Relaxed structures: F-43m BP(110) on P42/mnm MgF2(110)

4 cells of BP(110) on 3 of MgF2(110), with [1-10] along [1-10]; the film is strained by +1.3% and +0.3% in the plane and +0.0% along its normal. The learned potential PET-MAD placed the film on the substrate, for up to three pairs of terminations. DFT then relaxed up to 6 Å on each side of the interface, with the rest of the substrate held and the rest of the film rigid, and the same atoms of each slab alone.

The strained slab of F-43m BP(110) alone (56 B and 56 P atoms), relaxed in r2SCAN+rVV10:
112
Lattice="0 6.4861 0 -9.08 0 0 0 0 34.56" pbc="T T F"
P -5.691 1.454 6.752
P -1.151 1.453 6.753
P -5.691 4.697 6.753
P -1.151 4.697 6.753
B -4.755 3.075 7.22
B -0.215 3.075 7.219
B -4.754 6.318 7.219
B -0.215 6.318 7.22
B -6.781 1.453 8.467
B -2.24 1.453 8.469
P -7.879 3.074 8.473
P -3.339 3.074 8.474
B -6.78 4.696 8.468
B -2.24 4.696 8.468
P -7.88 6.317 8.474
P -3.339 6.317 8.473
P -5.64 1.453 10.07
P -1.1 1.453 10.072
B -9.054 3.075 10.086
B -4.514 3.075 10.087
P -5.64 4.696 10.071
P -1.1 4.696 10.071
B -9.054 6.318 10.087
B -4.514 6.318 10.086
B -6.776 1.454 11.677
B -2.236 1.453 11.678
P -7.906 3.075 11.679
P -3.366 3.075 11.679
B -6.776 4.696 11.678
B -2.236 4.697 11.678
P -7.906 6.318 11.68
P -3.367 6.318 11.679
P -5.639 1.454 13.279
P -1.099 1.454 13.279
B -9.05 3.075 13.279
B -4.51 3.075 13.279
P -5.639 4.697 13.279
P -1.099 4.697 13.279
B -9.05 6.318 13.279
B -4.51 6.318 13.279
B -6.78 1.453 14.88
B -2.24 1.453 14.88
P -7.909 3.075 14.879
P -3.369 3.075 14.879
B -6.78 4.696 14.88
B -2.24 4.696 14.88
P -7.909 6.318 14.879
P -3.369 6.318 14.879
P -5.639 1.454 16.479
P -1.099 1.454 16.479
B -9.05 3.075 16.48
B -4.51 3.075 16.48
P -5.639 4.697 16.479
P -1.099 4.697 16.479
B -9.05 6.318 16.48
B -4.51 6.318 16.48
B -6.78 1.453 18.08
B -2.24 1.453 18.08
P -7.909 3.075 18.079
P -3.369 3.075 18.079
B -6.78 4.696 18.08
B -2.24 4.696 18.08
P -7.909 6.318 18.079
P -3.369 6.318 18.079
P -5.639 1.454 19.68
P -1.099 1.454 19.68
B -9.05 3.075 19.68
B -4.51 3.075 19.68
P -5.639 4.697 19.68
P -1.099 4.697 19.68
B -9.05 6.318 19.68
B -4.51 6.318 19.68
B -6.78 1.453 21.28
B -2.24 1.453 21.28
P -7.909 3.075 21.28
P -3.369 3.075 21.28
B -6.78 4.696 21.28
B -2.24 4.696 21.28
P -7.909 6.318 21.28
P -3.369 6.318 21.28
P -5.639 1.454 22.88
P -1.099 1.454 22.88
B -9.05 3.075 22.88
B -4.51 3.075 22.88
P -5.639 4.697 22.88
P -1.099 4.697 22.88
B -9.05 6.318 22.88
B -4.51 6.318 22.88
B -6.783 1.453 24.471
B -2.243 1.453 24.471
P -7.912 3.075 24.481
P -3.372 3.075 24.481
B -6.783 4.696 24.471
B -2.243 4.696 24.471
P -7.912 6.318 24.481
P -3.372 6.318 24.481
P -5.606 1.454 26.079
P -1.066 1.454 26.079
B -9.045 3.074 26.097
B -4.505 3.074 26.097
P -5.606 4.697 26.079
P -1.066 4.697 26.079
B -9.045 6.318 26.097
B -4.505 6.318 26.097
B -7.01 1.454 27.344
B -2.47 1.454 27.344
B -7.01 4.698 27.344
B -2.47 4.698 27.344
P -7.947 3.075 27.805
P -3.407 3.075 27.805
P -7.947 6.318 27.805
P -3.407 6.318 27.805
